Relaxed structures from a DFT study of interstitial H at the coincidence interface of IrAl(110) with Ta-terminated WC-type TaN(0001)

They can include metastable forms and reference structures, such as a clean host or a free molecule. Learned potentials proposed many of the starting structures, and made any amorphous part.

A periodic cell (Al54HIr54N48Ta64), relaxed in r2SCAN with the first 50 atoms held:
221
Lattice="8.9807 4.2335 0 -8.9807 8.4671 0 -0.5475 1.3397 24.128" pbc="T T T"
Ir -3.8 4.729 0.184
Ir -0.781 4.679 0.174
Ir 2.305 4.663 0.249
Al 0.721 6.828 0.224
Al 3.76 6.801 0.234
Al -5.242 6.853 0.241
Al -2.272 6.851 0.223
Ir -0.743 9.007 0.238
Ir 2.211 8.989 0.209
Al -2.178 2.548 0.258
Al 0.869 2.566 0.292
Al 3.873 2.607 0.28
Ir 5.349 4.683 0.311
Ir 8.356 4.711 0.299
Ir -6.637 8.971 0.268
Ir -3.69 8.994 0.253
Al -2.155 11.092 0.263
Al 0.787 11.089 0.253
N 6.431 4.882 20.532
N 3.621 5.139 20.525
N 0.834 5.423 20.512
N -1.95 5.707 20.502
N -4.744 5.977 20.511
N 5.324 7.54 20.527
N 2.542 7.819 20.501
N -0.244 8.087 20.492
N -3.048 8.346 20.498
N -5.87 8.606 20.514
N 1.433 10.465 20.53
N -1.383 10.711 20.544
N 0.279 13.097 20.529
N 1.943 2.751 20.558
N -0.867 3.027 20.556
N -4.211 10.957 20.553
Ta -1.684 7.385 21.946
Ta 0.398 1.987 22.042
Ta 4.907 4.146 22.007
Ta 2.093 4.402 21.99
Ta -0.686 4.708 21.983
Ta -3.432 4.993 21.979
Ta 6.559 6.486 22.028
Ta 3.816 6.78 21.996
Ta 1.089 7.094 21.966
Ta -4.498 7.653 21.966
Ta -7.346 7.911 21.991
Ta 2.78 9.493 21.986
Ta -0.026 9.739 22.005
Ta -2.857 9.975 22.02
Ta -5.717 10.211 22.03
Ta -1.227 12.38 22.002
Al -2.228 4.697 2.3
Al 0.777 4.7 2.305
Al 0.777 8.942 2.348
Al 3.76 8.934 2.321
Ir -0.697 2.583 2.403
Ir 2.31 2.578 2.433
Al 3.791 4.705 2.354
Al 6.799 4.708 2.394
Ir -6.694 6.838 2.421
Ir -3.712 6.833 2.389
Ir -0.727 6.821 2.366
Ir 2.268 6.821 2.367
Ir 5.274 6.821 2.384
Al -8.167 8.944 2.408
Al -5.178 8.947 2.397
Al -2.199 8.947 2.375
Ir -0.694 11.066 2.449
Ir -3.677 11.053 2.454
Al -2.203 2.592 4.485
Al 0.795 2.593 4.505
Al 3.793 2.592 4.526
Ir -3.703 4.708 4.473
Ir -0.708 4.706 4.47
Ir 2.286 4.707 4.487
Ir 5.282 4.709 4.514
Ir 8.277 4.71 4.533
Al -5.199 6.824 4.505
Al -2.207 6.821 4.48
Al 0.787 6.821 4.468
Al 3.781 6.823 4.472
Ir -6.688 8.941 4.537
Ir -3.695 8.937 4.526
Ir -0.704 8.937 4.507
Ir 2.285 8.94 4.487
Al -2.196 11.058 4.535
Al 0.792 11.058 4.526
Ir -0.705 2.588 6.609
Ir 2.285 2.592 6.628
Al -2.195 4.709 6.58
Al 0.793 4.71 6.59
Al 3.782 4.71 6.612
Al 6.772 4.707 6.635
Ir -6.696 6.824 6.629
Ir -3.697 6.828 6.6
Ir -0.701 6.829 6.581
Ir 2.293 6.827 6.581
Ir 5.285 6.823 6.589
Al -8.201 8.939 6.641
Al -5.198 8.941 6.642
Al -2.202 8.944 6.63
Al 0.797 8.945 6.612
Al 3.793 8.943 6.591
Ir -3.703 11.061 6.643
Ir -0.709 11.058 6.646
Al -2.198 2.603 8.742
Ir -3.675 4.707 8.661
Ir -0.692 4.719 8.666
Ir 2.288 4.725 8.698
Ir 5.269 4.725 8.726
Al -2.178 6.829 8.72
Al 0.816 6.83 8.71
Al 3.804 6.837 8.722
Ir -6.725 8.94 8.734
Ir -3.707 8.944 8.73
Ir -0.695 8.937 8.714
Ir 2.31 8.934 8.69
Al 0.777 2.599 8.77
Al 3.762 2.592 8.791
Ir 8.252 4.71 8.751
Al -5.188 6.822 8.757
Al -2.227 11.052 8.814
Al 0.773 11.053 8.816
Ir -3.624 6.813 10.797
Ir -0.622 6.832 10.817
Al -5.266 8.92 10.812
Al 0.864 8.921 10.832
Al 3.879 8.969 10.838
Ir 2.216 2.645 10.91
Ir -0.741 2.668 10.883
Al 0.791 4.748 10.868
Al 3.746 4.749 10.88
Al -2.152 4.754 10.858
Al 6.713 4.755 10.899
Ir -6.673 6.788 10.875
Ir 2.35 6.862 10.854
Ir 5.296 6.892 10.867
Al -2.17 8.917 10.86
Al -8.264 8.958 10.894
Ir -3.79 11.112 10.919
Ir -0.787 11.052 10.946
H -4.355 9.191 12.513
Ta 0.534 2.067 13.246
Ta -0.668 4.706 13.247
Ta -3.521 4.933 13.241
Ta 6.68 6.534 13.232
Ta 3.822 6.764 13.22
Ta 0.952 7.012 13.201
Ta -1.863 7.273 13.209
Ta 5.045 4.207 13.286
Ta 2.193 4.469 13.257
Ta -4.621 7.511 13.261
Ta -7.338 7.885 13.283
Ta 2.648 9.416 13.262
Ta -0.111 9.743 13.269
Ta -2.821 10.038 13.296
Ta -5.648 10.294 13.274
Ta -1.123 12.422 13.303
N 1.997 2.79 14.714
N -0.824 3.036 14.708
N 3.67 5.162 14.738
N 0.837 5.42 14.721
N -1.99 5.672 14.716
N -4.8 5.923 14.73
N 5.328 7.511 14.702
N 2.502 7.772 14.694
N -0.306 8.055 14.687
N -3.096 8.336 14.713
N -5.873 8.611 14.745
N 1.399 10.451 14.741
N -4.179 11.01 14.746
N 6.492 4.907 14.754
N -8.662 8.884 14.76
N -1.383 10.743 14.752
Ta 1.025 7.086 16.148
Ta -1.78 7.352 16.149
Ta 0.483 2.072 16.177
Ta 4.974 4.187 16.186
Ta 2.16 4.448 16.166
Ta -0.654 4.706 16.156
Ta -3.464 4.965 16.156
Ta 6.652 6.564 16.169
Ta 3.838 6.822 16.159
Ta -4.579 7.619 16.17
Ta -7.378 7.89 16.185
Ta 2.71 9.463 16.165
Ta -0.089 9.735 16.172
Ta -2.889 10.007 16.182
Ta -5.69 10.275 16.181
Ta -1.198 12.393 16.195
N 1.969 2.776 17.635
N -0.84 3.038 17.63
N 6.46 4.894 17.643
N 3.649 5.153 17.631
N 0.841 5.417 17.616
N -1.964 5.681 17.609
N -4.767 5.947 17.614
N 5.333 7.534 17.621
N 2.528 7.798 17.612
N -0.276 8.067 17.607
N -3.08 8.333 17.614
N -5.884 8.6 17.629
N -8.69 8.866 17.641
N 1.409 10.45 17.625
N -1.395 10.717 17.635
N -4.203 10.98 17.639
Ta 0.466 2.064 19.098
Ta 4.956 4.176 19.098
Ta 2.148 4.44 19.084
Ta -0.654 4.707 19.075
Ta -3.454 4.976 19.071
Ta 6.639 6.56 19.09
Ta 3.837 6.826 19.076
Ta 1.038 7.094 19.061
Ta -1.761 7.362 19.057
Ta -4.567 7.627 19.072
Ta -7.378 7.891 19.09
Ta 2.726 9.479 19.074
Ta -0.077 9.745 19.08
Ta -2.887 10.006 19.089
Ta -5.701 10.267 19.095
Ta -1.212 12.384 19.1

A periodic cell (Al54HIr54N48Ta64), relaxed in r2SCAN with the first 50 atoms held:
221
Lattice="8.9807 4.2335 0 -8.9807 8.4671 0 -0.5475 1.3397 24.128" pbc="T T T"
Ir -3.8 4.729 0.184
Ir -0.781 4.679 0.174
Ir 2.305 4.663 0.249
Al 0.721 6.828 0.224
Al 3.76 6.801 0.234
Al -5.242 6.853 0.241
Al -2.272 6.851 0.223
Ir -0.743 9.007 0.238
Ir 2.211 8.989 0.209
Al -2.178 2.548 0.258
Al 0.869 2.566 0.292
Al 3.873 2.607 0.28
Ir 5.349 4.683 0.311
Ir 8.356 4.711 0.299
Ir -6.637 8.971 0.268
Ir -3.69 8.994 0.253
Al -2.155 11.092 0.263
Al 0.787 11.089 0.253
N 6.431 4.882 20.532
N 3.621 5.139 20.525
N 0.834 5.423 20.512
N -1.95 5.707 20.502
N -4.744 5.977 20.511
N 5.324 7.54 20.527
N 2.542 7.819 20.501
N -0.244 8.087 20.492
N -3.048 8.346 20.498
N -5.87 8.606 20.514
N 1.433 10.465 20.53
N -1.383 10.711 20.544
N 0.279 13.097 20.529
N 1.943 2.751 20.558
N -0.867 3.027 20.556
N -4.211 10.957 20.553
Ta -1.684 7.385 21.946
Ta 0.398 1.987 22.042
Ta 4.907 4.146 22.007
Ta 2.093 4.402 21.99
Ta -0.686 4.708 21.983
Ta -3.432 4.993 21.979
Ta 6.559 6.486 22.028
Ta 3.816 6.78 21.996
Ta 1.089 7.094 21.966
Ta -4.498 7.653 21.966
Ta -7.346 7.911 21.991
Ta 2.78 9.493 21.986
Ta -0.026 9.739 22.005
Ta -2.857 9.975 22.02
Ta -5.717 10.211 22.03
Ta -1.227 12.38 22.002
Al -2.223 4.703 2.3
Al 0.781 4.706 2.305
Al 0.782 8.949 2.348
Al 3.765 8.941 2.322
Ir -0.692 2.589 2.404
Ir 2.315 2.585 2.433
Al 3.795 4.712 2.354
Al 6.804 4.715 2.394
Ir -6.689 6.846 2.421
Ir -3.707 6.839 2.39
Ir -0.723 6.828 2.366
Ir 2.272 6.827 2.366
Ir 5.278 6.828 2.384
Al -8.162 8.951 2.408
Al -5.173 8.954 2.397
Al -2.195 8.954 2.375
Ir -0.689 11.074 2.45
Ir -3.672 11.06 2.455
Al -2.194 2.604 4.486
Al 0.805 2.605 4.506
Al 3.802 2.604 4.527
Ir -3.693 4.72 4.473
Ir -0.699 4.718 4.471
Ir 2.295 4.719 4.487
Ir 5.292 4.721 4.514
Ir 8.288 4.723 4.535
Al -5.189 6.836 4.504
Al -2.197 6.833 4.48
Al 0.796 6.832 4.468
Al 3.79 6.835 4.472
Ir -3.685 8.95 4.527
Ir -0.694 8.949 4.507
Ir -6.679 8.954 4.537
Ir 2.295 8.953 4.487
Al -2.186 11.07 4.535
Al 0.801 11.071 4.526
Ir -0.692 2.605 6.612
Ir 2.299 2.612 6.629
Al -2.183 4.724 6.583
Al 0.805 4.727 6.591
Al 3.795 4.726 6.612
Al 6.783 4.723 6.632
Ir -6.68 6.844 6.627
Ir -3.683 6.844 6.599
Ir -0.687 6.844 6.583
Ir 2.306 6.844 6.579
Ir 5.298 6.838 6.591
Al -8.179 8.957 6.647
Al -5.186 8.96 6.644
Al -2.185 8.961 6.628
Al 0.811 8.961 6.611
Al 3.808 8.959 6.589
Ir -3.689 11.078 6.643
Ir -0.695 11.075 6.646
Al -2.183 2.624 8.748
Ir -3.66 4.728 8.663
Ir -0.678 4.742 8.673
Ir 5.285 4.741 8.731
Ir 8.265 4.728 8.742
Ir 2.303 4.755 8.694
Al -2.159 6.849 8.719
Al 0.832 6.855 8.711
Al 3.82 6.859 8.722
Ir -6.694 8.969 8.749
Ir -3.681 8.964 8.727
Ir -0.675 8.959 8.715
Ir 2.33 8.956 8.682
Al 0.794 2.619 8.77
Al 3.78 2.612 8.791
Al -5.164 6.849 8.754
Al -2.21 11.073 8.821
Al 0.8 11.076 8.802
Ir -6.629 6.826 10.84
Ir -3.598 6.836 10.803
Ir -0.6 6.867 10.828
Al 0.899 8.964 10.829
Al 3.892 9.003 10.849
Ir -0.721 2.688 10.888
Ir 2.242 2.711 10.886
Al -2.137 4.776 10.86
Al 0.805 4.78 10.868
Al 3.761 4.786 10.882
Al 6.728 4.77 10.896
Ir 2.364 6.899 10.856
Ir 5.307 6.916 10.871
Al -2.152 8.933 10.86
Al -8.264 8.957 10.852
Al -5.168 8.957 10.867
Ir -3.782 11.124 10.936
Ir -0.749 11.06 10.941
H -7.126 9.472 12.469
Ta -0.668 4.7 13.246
Ta -3.517 4.936 13.241
Ta 6.683 6.53 13.234
Ta 3.823 6.765 13.223
Ta 0.958 7.001 13.207
Ta -1.875 7.265 13.212
Ta -4.624 7.552 13.236
Ta 0.518 2.066 13.261
Ta 5.042 4.215 13.285
Ta 2.198 4.456 13.263
Ta -7.364 7.814 13.3
Ta 2.636 9.41 13.255
Ta -0.143 9.71 13.271
Ta -2.881 10.014 13.27
Ta -5.61 10.291 13.28
Ta -1.141 12.396 13.305
N 1.991 2.789 14.73
N -0.824 3.029 14.704
N 3.667 5.157 14.74
N 0.836 5.412 14.723
N -1.992 5.666 14.717
N -4.805 5.923 14.719
N 5.328 7.51 14.699
N 2.5 7.762 14.695
N -0.313 8.039 14.691
N -3.105 8.325 14.71
N -5.892 8.604 14.737
N 1.383 10.428 14.741
N -1.396 10.725 14.749
N -4.187 11.002 14.742
N 6.488 4.901 14.757
N -8.672 8.872 14.761
Ta 1.022 7.08 16.15
Ta -1.786 7.345 16.15
Ta 0.479 2.067 16.18
Ta 4.97 4.183 16.186
Ta 2.157 4.442 16.171
Ta -0.657 4.702 16.157
Ta -3.469 4.962 16.153
Ta 6.648 6.56 16.17
Ta 3.836 6.818 16.159
Ta -4.586 7.614 16.161
Ta -7.385 7.882 16.187
Ta 2.707 9.458 16.162
Ta -0.097 9.726 16.173
Ta -2.896 9.999 16.177
Ta -5.698 10.269 16.182
Ta -1.205 12.384 16.195
N 1.965 2.772 17.637
N -0.843 3.035 17.631
N 6.457 4.89 17.643
N 3.647 5.15 17.633
N 0.838 5.413 17.618
N -1.967 5.678 17.609
N -4.771 5.944 17.612
N 5.331 7.531 17.621
N 2.526 7.795 17.612
N -0.279 8.062 17.608
N -3.085 8.329 17.612
N -5.889 8.595 17.627
N -8.695 8.861 17.642
N 1.406 10.444 17.624
N -1.4 10.711 17.633
N -4.206 10.976 17.638
Ta 0.464 2.061 19.099
Ta 4.954 4.174 19.098
Ta 2.146 4.438 19.086
Ta -0.656 4.705 19.075
Ta -3.456 4.974 19.07
Ta 6.638 6.559 19.091
Ta 3.836 6.824 19.076
Ta 1.037 7.092 19.062
Ta -1.763 7.36 19.057
Ta -4.569 7.625 19.07
Ta -7.381 7.888 19.09
Ta 2.725 9.477 19.073
Ta -0.08 9.742 19.081
Ta -2.889 10.003 19.088
Ta -5.702 10.264 19.095
Ta -1.214 12.382 19.1

A periodic cell (Al54HIr54N48Ta64), relaxed in r2SCAN with the first 50 atoms held:
221
Lattice="8.9807 4.2335 0 -8.9807 8.4671 0 -0.5475 1.3397 24.128" pbc="T T T"
Ir -3.8 4.729 0.184
Ir -0.781 4.679 0.174
Ir 2.305 4.663 0.249
Al 0.721 6.828 0.224
Al 3.76 6.801 0.234
Al -5.242 6.853 0.241
Al -2.272 6.851 0.223
Ir -0.743 9.007 0.238
Ir 2.211 8.989 0.209
Al -2.178 2.548 0.258
Al 0.869 2.566 0.292
Al 3.873 2.607 0.28
Ir 5.349 4.683 0.311
Ir 8.356 4.711 0.299
Ir -6.637 8.971 0.268
Ir -3.69 8.994 0.253
Al -2.155 11.092 0.263
Al 0.787 11.089 0.253
N 6.431 4.882 20.532
N 3.621 5.139 20.525
N 0.834 5.423 20.512
N -1.95 5.707 20.502
N -4.744 5.977 20.511
N 5.324 7.54 20.527
N 2.542 7.819 20.501
N -0.244 8.087 20.492
N -3.048 8.346 20.498
N -5.87 8.606 20.514
N 1.433 10.465 20.53
N -1.383 10.711 20.544
N 0.279 13.097 20.529
N 1.943 2.751 20.558
N -0.867 3.027 20.556
N -4.211 10.957 20.553
Ta -1.684 7.385 21.946
Ta 0.398 1.987 22.042
Ta 4.907 4.146 22.007
Ta 2.093 4.402 21.99
Ta -0.686 4.708 21.983
Ta -3.432 4.993 21.979
Ta 6.559 6.486 22.028
Ta 3.816 6.78 21.996
Ta 1.089 7.094 21.966
Ta -4.498 7.653 21.966
Ta -7.346 7.911 21.991
Ta 2.78 9.493 21.986
Ta -0.026 9.739 22.005
Ta -2.857 9.975 22.02
Ta -5.717 10.211 22.03
Ta -1.227 12.38 22.002
Al -2.229 4.694 2.299
Al 0.776 4.698 2.304
Al 0.776 8.94 2.348
Al 3.759 8.932 2.321
Ir -0.698 2.58 2.403
Ir 2.309 2.575 2.433
Al 3.79 4.702 2.353
Al 6.798 4.705 2.394
Ir -6.695 6.836 2.422
Ir -3.714 6.83 2.39
Ir -0.729 6.819 2.366
Ir 2.267 6.818 2.366
Ir 5.273 6.819 2.384
Al -8.168 8.941 2.408
Al -5.18 8.945 2.398
Al -2.201 8.945 2.375
Ir -0.695 11.064 2.45
Ir -3.678 11.05 2.455
Al -2.205 2.587 4.484
Al 0.793 2.588 4.504
Al 3.791 2.586 4.526
Ir -3.705 4.704 4.473
Ir -0.711 4.702 4.469
Ir 2.283 4.702 4.485
Ir 5.281 4.704 4.513
Ir 8.277 4.705 4.534
Al -5.201 6.82 4.506
Al -2.21 6.817 4.481
Al 0.784 6.816 4.467
Al 3.779 6.818 4.47
Ir -6.691 8.936 4.539
Ir -3.698 8.933 4.529
Ir -0.707 8.932 4.508
Ir 2.283 8.936 4.488
Al -2.198 11.053 4.535
Al 0.79 11.053 4.527
Ir -0.708 2.581 6.608
Ir 2.281 2.585 6.629
Al -2.199 4.703 6.58
Al 0.787 4.704 6.586
Al 3.779 4.703 6.608
Al 6.773 4.7 6.631
Ir -6.699 6.818 6.632
Ir -3.702 6.822 6.604
Ir -0.705 6.823 6.582
Ir 2.289 6.819 6.578
Ir 5.283 6.816 6.588
Al -8.198 8.931 6.649
Al -5.204 8.934 6.646
Al -2.207 8.937 6.632
Al 0.792 8.937 6.612
Al 3.79 8.937 6.59
Ir -3.706 11.053 6.644
Ir -0.712 11.051 6.648
Al -2.202 2.596 8.741
Ir -3.679 4.699 8.661
Ir -0.696 4.712 8.666
Ir 2.282 4.718 8.691
Ir 5.27 4.713 8.72
Al -2.185 6.821 8.724
Al 0.811 6.823 8.709
Al 3.801 6.83 8.716
Ir -3.714 8.933 8.735
Ir -0.702 8.929 8.716
Ir 2.306 8.924 8.685
Al 0.768 2.588 8.764
Al 3.753 2.579 8.788
Ir 8.247 4.701 8.752
Al -5.197 6.816 8.766
Ir -6.72 8.929 8.752
Al -2.231 11.04 8.815
Al 0.771 11.045 8.816
Al 3.753 4.755 10.833
Ir -3.639 6.798 10.807
Ir -0.627 6.822 10.818
Al 0.86 8.91 10.824
Al 3.873 8.954 10.832
Ir 2.189 2.634 10.887
Ir -0.75 2.653 10.886
Al -2.154 4.742 10.855
Al 0.785 4.737 10.868
Al 6.706 4.731 10.9
Ir -6.689 6.771 10.88
Ir 2.348 6.853 10.854
Ir 5.292 6.88 10.869
Al -8.271 8.94 10.896
Al -5.239 8.914 10.886
Al -2.188 8.894 10.862
Ir -0.795 11.028 10.95
Ir -3.802 11.075 10.918
H 3.547 3.507 12.615
Ta 0.539 2.062 13.245
Ta -0.674 4.708 13.247
Ta -3.516 4.938 13.243
Ta 6.688 6.542 13.231
Ta 3.82 6.775 13.22
Ta 0.951 7.023 13.202
Ta -1.856 7.281 13.218
Ta -4.595 7.563 13.246
Ta 5.08 4.236 13.296
Ta 2.163 4.484 13.273
Ta -7.328 7.884 13.277
Ta 2.66 9.43 13.258
Ta -0.121 9.739 13.261
Ta -2.862 10.023 13.269
Ta -5.635 10.235 13.285
Ta -1.116 12.418 13.306
N 1.99 2.788 14.727
N -0.822 3.037 14.709
N 3.671 5.166 14.74
N 0.835 5.423 14.72
N -1.989 5.674 14.719
N -4.795 5.932 14.727
N 5.33 7.516 14.699
N 2.504 7.779 14.69
N -0.303 8.058 14.694
N -3.09 8.338 14.718
N -5.871 8.613 14.746
N 1.4 10.452 14.733
N -1.386 10.738 14.743
N -4.18 11.004 14.74
N 6.499 4.911 14.757
N -8.659 8.884 14.758
Ta 1.027 7.09 16.149
Ta 0.483 2.073 16.178
Ta 4.975 4.188 16.187
Ta 2.16 4.449 16.171
Ta -0.654 4.708 16.157
Ta -3.463 4.968 16.156
Ta 6.653 6.567 16.17
Ta 3.84 6.825 16.159
Ta -1.778 7.354 16.152
Ta -4.576 7.621 16.167
Ta -7.377 7.891 16.183
Ta 2.712 9.468 16.162
Ta -0.088 9.738 16.169
Ta -2.888 10.008 16.176
Ta -5.691 10.275 16.185
Ta -1.196 12.392 16.194
N 1.969 2.777 17.636
N -0.84 3.039 17.63
N 6.461 4.894 17.642
N 3.65 5.155 17.631
N 0.842 5.418 17.616
N -1.963 5.683 17.61
N -4.766 5.95 17.614
N 5.333 7.535 17.621
N 2.529 7.801 17.611
N -0.274 8.069 17.607
N -3.079 8.335 17.614
N -5.883 8.6 17.629
N -8.69 8.866 17.641
N 1.41 10.452 17.624
N -1.394 10.717 17.633
N -4.202 10.981 17.637
Ta 0.466 2.064 19.098
Ta 4.956 4.177 19.097
Ta 2.148 4.44 19.085
Ta -0.654 4.707 19.075
Ta -3.454 4.977 19.071
Ta 6.639 6.561 19.091
Ta 3.838 6.827 19.076
Ta 1.039 7.095 19.062
Ta -1.76 7.363 19.058
Ta -4.566 7.628 19.072
Ta -7.378 7.891 19.09
Ta 2.727 9.48 19.073
Ta -0.077 9.745 19.08
Ta -2.886 10.006 19.088
Ta -5.7 10.267 19.096
Ta -1.212 12.385 19.099

A periodic cell (Al54HIr54N48Ta64), relaxed in r2SCAN with the first 50 atoms held:
221
Lattice="8.9807 4.2335 0 -8.9807 8.4671 0 -0.5475 1.3397 24.128" pbc="T T T"
Ir -3.8 4.729 0.184
Ir -0.781 4.679 0.174
Ir 2.305 4.663 0.249
Al 0.721 6.828 0.224
Al 3.76 6.801 0.234
Al -5.242 6.853 0.241
Al -2.272 6.851 0.223
Ir -0.743 9.007 0.238
Ir 2.211 8.989 0.209
Al -2.178 2.548 0.258
Al 0.869 2.566 0.292
Al 3.873 2.607 0.28
Ir 5.349 4.683 0.311
Ir 8.356 4.711 0.299
Ir -6.637 8.971 0.268
Ir -3.69 8.994 0.253
Al -2.155 11.092 0.263
Al 0.787 11.089 0.253
N 6.431 4.882 20.532
N 3.621 5.139 20.525
N 0.834 5.423 20.512
N -1.95 5.707 20.502
N -4.744 5.977 20.511
N 5.324 7.54 20.527
N 2.542 7.819 20.501
N -0.244 8.087 20.492
N -3.048 8.346 20.498
N -5.87 8.606 20.514
N 1.433 10.465 20.53
N -1.383 10.711 20.544
N 0.279 13.097 20.529
N 1.943 2.751 20.558
N -0.867 3.027 20.556
N -4.211 10.957 20.553
Ta -1.684 7.385 21.946
Ta 0.398 1.987 22.042
Ta 4.907 4.146 22.007
Ta 2.093 4.402 21.99
Ta -0.686 4.708 21.983
Ta -3.432 4.993 21.979
Ta 6.559 6.486 22.028
Ta 3.816 6.78 21.996
Ta 1.089 7.094 21.966
Ta -4.498 7.653 21.966
Ta -7.346 7.911 21.991
Ta 2.78 9.493 21.986
Ta -0.026 9.739 22.005
Ta -2.857 9.975 22.02
Ta -5.717 10.211 22.03
Ta -1.227 12.38 22.002
Al -2.232 4.69 2.3
Al 0.774 4.694 2.305
Al 0.774 8.936 2.348
Al 3.757 8.928 2.321
Ir -0.7 2.576 2.403
Ir 2.306 2.571 2.432
Al 3.788 4.698 2.353
Al 6.796 4.701 2.394
Ir -6.698 6.831 2.422
Ir -3.716 6.826 2.39
Ir -0.731 6.814 2.366
Ir 2.264 6.814 2.367
Ir 5.27 6.815 2.384
Al -8.171 8.937 2.408
Al -5.182 8.94 2.397
Al -2.203 8.941 2.375
Ir -0.698 11.059 2.449
Ir -3.681 11.045 2.454
Al -2.21 2.58 4.484
Al 0.788 2.58 4.503
Al 3.786 2.579 4.525
Ir -3.71 4.697 4.473
Ir -0.716 4.696 4.47
Ir 2.278 4.695 4.486
Ir 5.275 4.697 4.513
Ir 8.271 4.698 4.534
Al -5.207 6.812 4.506
Al -2.215 6.81 4.482
Al 0.779 6.809 4.468
Al 3.774 6.811 4.471
Ir -6.696 8.928 4.538
Ir -3.703 8.925 4.528
Ir -0.712 8.925 4.508
Ir 2.277 8.929 4.488
Al -2.203 11.045 4.535
Al 0.785 11.046 4.527
Ir -0.714 2.572 6.607
Ir 2.274 2.574 6.627
Al -2.206 4.693 6.58
Al 0.783 4.694 6.589
Al 3.771 4.694 6.608
Al 6.762 4.69 6.632
Ir -6.707 6.807 6.634
Ir -3.71 6.81 6.602
Ir -0.713 6.814 6.583
Ir 2.282 6.811 6.579
Ir 5.275 6.805 6.587
Al -8.204 8.921 6.646
Al -5.212 8.922 6.646
Al -2.215 8.926 6.631
Al 0.783 8.928 6.614
Al 3.782 8.927 6.591
Ir -3.715 11.043 6.641
Ir -0.72 11.041 6.647
Al -2.21 2.583 8.737
Ir -3.689 4.684 8.659
Ir -0.704 4.7 8.664
Ir 2.276 4.706 8.694
Ir 5.255 4.702 8.722
Ir 8.242 4.689 8.745
Al -2.197 6.806 8.724
Al 0.8 6.81 8.71
Al 3.792 6.814 8.718
Ir -3.726 8.914 8.731
Ir -0.716 8.916 8.717
Ir 2.295 8.912 8.689
Al 0.764 2.579 8.766
Al 3.738 2.567 8.781
Al -5.209 6.802 8.769
Ir -6.732 8.919 8.754
Al -2.247 11.027 8.804
Al 0.76 11.03 8.82
Al -2.161 4.723 10.85
Ir -3.654 6.773 10.808
Ir -0.643 6.804 10.814
Ir 2.338 6.832 10.848
Al 0.844 8.888 10.825
Al 3.861 8.93 10.83
Ir -0.753 2.644 10.88
Ir 2.191 2.618 10.909
Al 0.781 4.723 10.868
Al 3.732 4.716 10.885
Al 6.71 4.734 10.873
Ir -6.7 6.753 10.893
Ir 5.287 6.862 10.867
Al -8.284 8.927 10.899
Al -5.249 8.897 10.885
Al -2.218 8.878 10.867
Ir -0.813 11.01 10.93
Ir -3.843 11.06 10.884
H -2.604 11.699 12.624
Ta 0.543 2.078 13.242
Ta -0.672 4.706 13.248
Ta -3.511 4.938 13.242
Ta 6.68 6.54 13.229
Ta 3.815 6.776 13.216
Ta 0.956 7.019 13.202
Ta -1.853 7.275 13.216
Ta -4.586 7.576 13.244
Ta 5.011 4.23 13.3
Ta 2.187 4.475 13.259
Ta -7.307 7.903 13.286
Ta 2.661 9.435 13.259
Ta -0.108 9.756 13.259
Ta -2.853 9.98 13.293
Ta -5.628 10.29 13.261
Ta -1.074 12.455 13.321
N 1.998 2.795 14.72
N -0.822 3.04 14.707
N 3.668 5.169 14.737
N 0.836 5.425 14.722
N -1.987 5.675 14.721
N -4.792 5.936 14.722
N 5.33 7.517 14.697
N 2.506 7.785 14.691
N -0.297 8.063 14.689
N -3.084 8.342 14.721
N -5.863 8.622 14.749
N 1.407 10.462 14.734
N -1.378 10.744 14.747
N -4.181 11.007 14.743
N 6.498 4.912 14.754
N -8.648 8.894 14.765
Ta 1.029 7.092 16.148
Ta 0.486 2.079 16.178
Ta 4.976 4.191 16.187
Ta 2.161 4.453 16.167
Ta -0.652 4.711 16.157
Ta -3.461 4.971 16.155
Ta 6.655 6.568 16.169
Ta 3.841 6.828 16.158
Ta -1.773 7.357 16.152
Ta -4.574 7.624 16.167
Ta -7.37 7.896 16.186
Ta 2.715 9.471 16.162
Ta -0.084 9.742 16.168
Ta -2.885 10.012 16.183
Ta -5.688 10.28 16.18
Ta -1.193 12.396 16.198
N 1.971 2.78 17.636
N -0.839 3.041 17.63
N 6.462 4.896 17.642
N 3.651 5.157 17.631
N 0.843 5.421 17.616
N -1.962 5.685 17.61
N -4.764 5.952 17.614
N 5.334 7.537 17.62
N 2.53 7.803 17.611
N -0.272 8.072 17.607
N -3.076 8.337 17.615
N -5.88 8.604 17.63
N -8.687 8.87 17.643
N 1.413 10.454 17.624
N -1.391 10.72 17.633
N -4.2 10.984 17.638
Ta 0.467 2.065 19.098
Ta 4.957 4.178 19.098
Ta 2.149 4.441 19.085
Ta -0.653 4.709 19.075
Ta -3.453 4.978 19.071
Ta 6.64 6.562 19.091
Ta 3.838 6.828 19.076
Ta 1.04 7.096 19.061
Ta -1.759 7.364 19.058
Ta -4.565 7.629 19.072
Ta -7.377 7.893 19.09
Ta 2.728 9.481 19.073
Ta -0.075 9.747 19.08
Ta -2.885 10.008 19.089
Ta -5.699 10.269 19.095
Ta -1.211 12.386 19.1
